Relaxed structures: Cmcm BaPdS2(110) on P63/mmc WSe2(0001)

1 cell of BaPdS2(110) on 4 of WSe2(0001), with [001] along [1-100]; the film is strained by +4.4% and +2.0% in the plane and −1.9% along its normal. The learned potential PET-MAD placed the film on the substrate, for up to three pairs of terminations. DFT then relaxed up to 6 Å on each side of the interface, with the rest of the substrate held and the rest of the film rigid, and the same atoms of each slab alone.

The interface (8 Ba, 8 Pd, 16 S, 32 Se and 16 W atoms), relaxed in r2SCAN+rVV10:
80
Lattice="0 5.7146 0 -6.5986 0 0 0 0 60.48" pbc="T T F"
Se -4.942 0.946 6.939
Se -1.643 0.946 6.939
Se -6.592 3.803 6.939
Se -3.293 3.803 6.939
W -6.595 1.898 8.602
W -3.296 1.898 8.602
W -4.945 4.755 8.602
W -1.646 4.755 8.602
Se -4.945 0.945 10.263
Se -1.646 0.945 10.263
Se -6.595 3.803 10.263
Se -3.296 3.803 10.263
Se -3.299 1.905 13.579
Se 0 1.905 13.579
Se -4.949 4.762 13.579
Se -1.65 4.762 13.579
W -4.949 0.952 15.245
W -1.65 0.952 15.245
W -3.299 3.81 15.245
W 0 3.81 15.245
Se -3.299 1.905 16.911
Se 0 1.905 16.911
Se -4.949 4.762 16.911
Se -1.65 4.762 16.911
Se -4.949 0.952 20.121
Se -1.65 0.952 20.121
Se -3.299 3.81 20.121
Se 0 3.81 20.121
W -3.299 1.905 21.787
W 0 1.905 21.787
W -4.949 4.762 21.787
W -1.65 4.762 21.787
Se -4.949 0.952 23.453
Se -1.65 0.952 23.453
Se -3.299 3.81 23.453
Se 0 3.81 23.453
Se -3.332 1.892 26.738
Se -0.034 1.899 26.732
Se -4.986 4.756 26.731
Se -1.679 4.757 26.732
W -4.992 0.944 28.402
W -1.674 0.945 28.404
W -3.333 3.806 28.39
W -0.033 3.799 28.401
Se -3.335 1.901 30.06
Se -0.034 1.904 30.078
Se -1.685 4.748 30.063
Se -4.978 4.751 30.066
S -0.059 0.178 32.974
Ba -3.199 0.161 33.173
S -1.936 3.023 33.943
Pd -0.184 1.609 34.799
Pd -0.179 4.446 34.791
S -5.062 0.168 35.619
S -0.23 3.029 36.729
Ba -3.478 3.023 36.816
Ba -6.355 0.171 38.444
S -3.048 0.166 38.538
S -4.793 3.047 39.661
Pd -3.037 1.596 40.432
Pd -3.035 4.453 40.428
S -1.276 0.148 41.194
S -3.027 3.03 42.325
Ba -6.314 3.023 42.415
Ba -2.559 0.171 44.057
S -5.851 0.166 44.151
S -0.998 3.047 45.274
Pd -5.84 1.596 46.045
Pd -5.838 4.453 46.041
S -4.08 0.148 46.807
S -5.831 3.03 47.938
Ba -2.519 3.023 48.028
Ba -5.413 0.166 49.641
S -2.063 0.17 49.739
S -3.856 3.028 50.857
Pd -2.131 1.593 51.687
Pd -2.126 4.461 51.683
S -0.355 0.171 52.519
Ba -5.741 3.021 53.279
S -2.273 3.03 53.542

The strained slab of Cmcm BaPdS2(110) alone (8 Ba, 8 Pd and 16 S atoms), relaxed in r2SCAN+rVV10:
32
Lattice="0 5.7146 0 -6.5986 0 0 0 0 34.56" pbc="T T F"
S -0.047 0.155 6.988
Ba -3.168 0.152 7.255
S -1.95 3.012 7.995
Pd -0.177 1.59 8.828
Pd -0.176 4.434 8.827
S -5.061 0.155 9.658
S -0.228 3.012 10.758
Ba -3.483 3.012 10.871
Ba -6.371 0.159 12.486
S -3.065 0.154 12.58
S -4.81 3.034 13.704
Pd -3.054 1.583 14.475
Pd -3.052 4.44 14.471
S -1.293 0.136 15.236
S -3.044 3.017 16.368
Ba -6.331 3.01 16.457
Ba -2.576 0.159 18.099
S -5.868 0.154 18.193
S -1.014 3.034 19.317
Pd -5.857 1.583 20.087
Pd -5.855 4.44 20.084
S -4.096 0.136 20.849
S -5.848 3.017 21.98
Ba -2.536 3.01 22.07
Ba -5.43 0.153 23.684
S -2.08 0.157 23.782
S -3.873 3.015 24.9
Pd -2.148 1.58 25.729
Pd -2.142 4.448 25.725
S -0.371 0.158 26.561
Ba -5.758 3.008 27.321
S -2.289 3.017 27.584
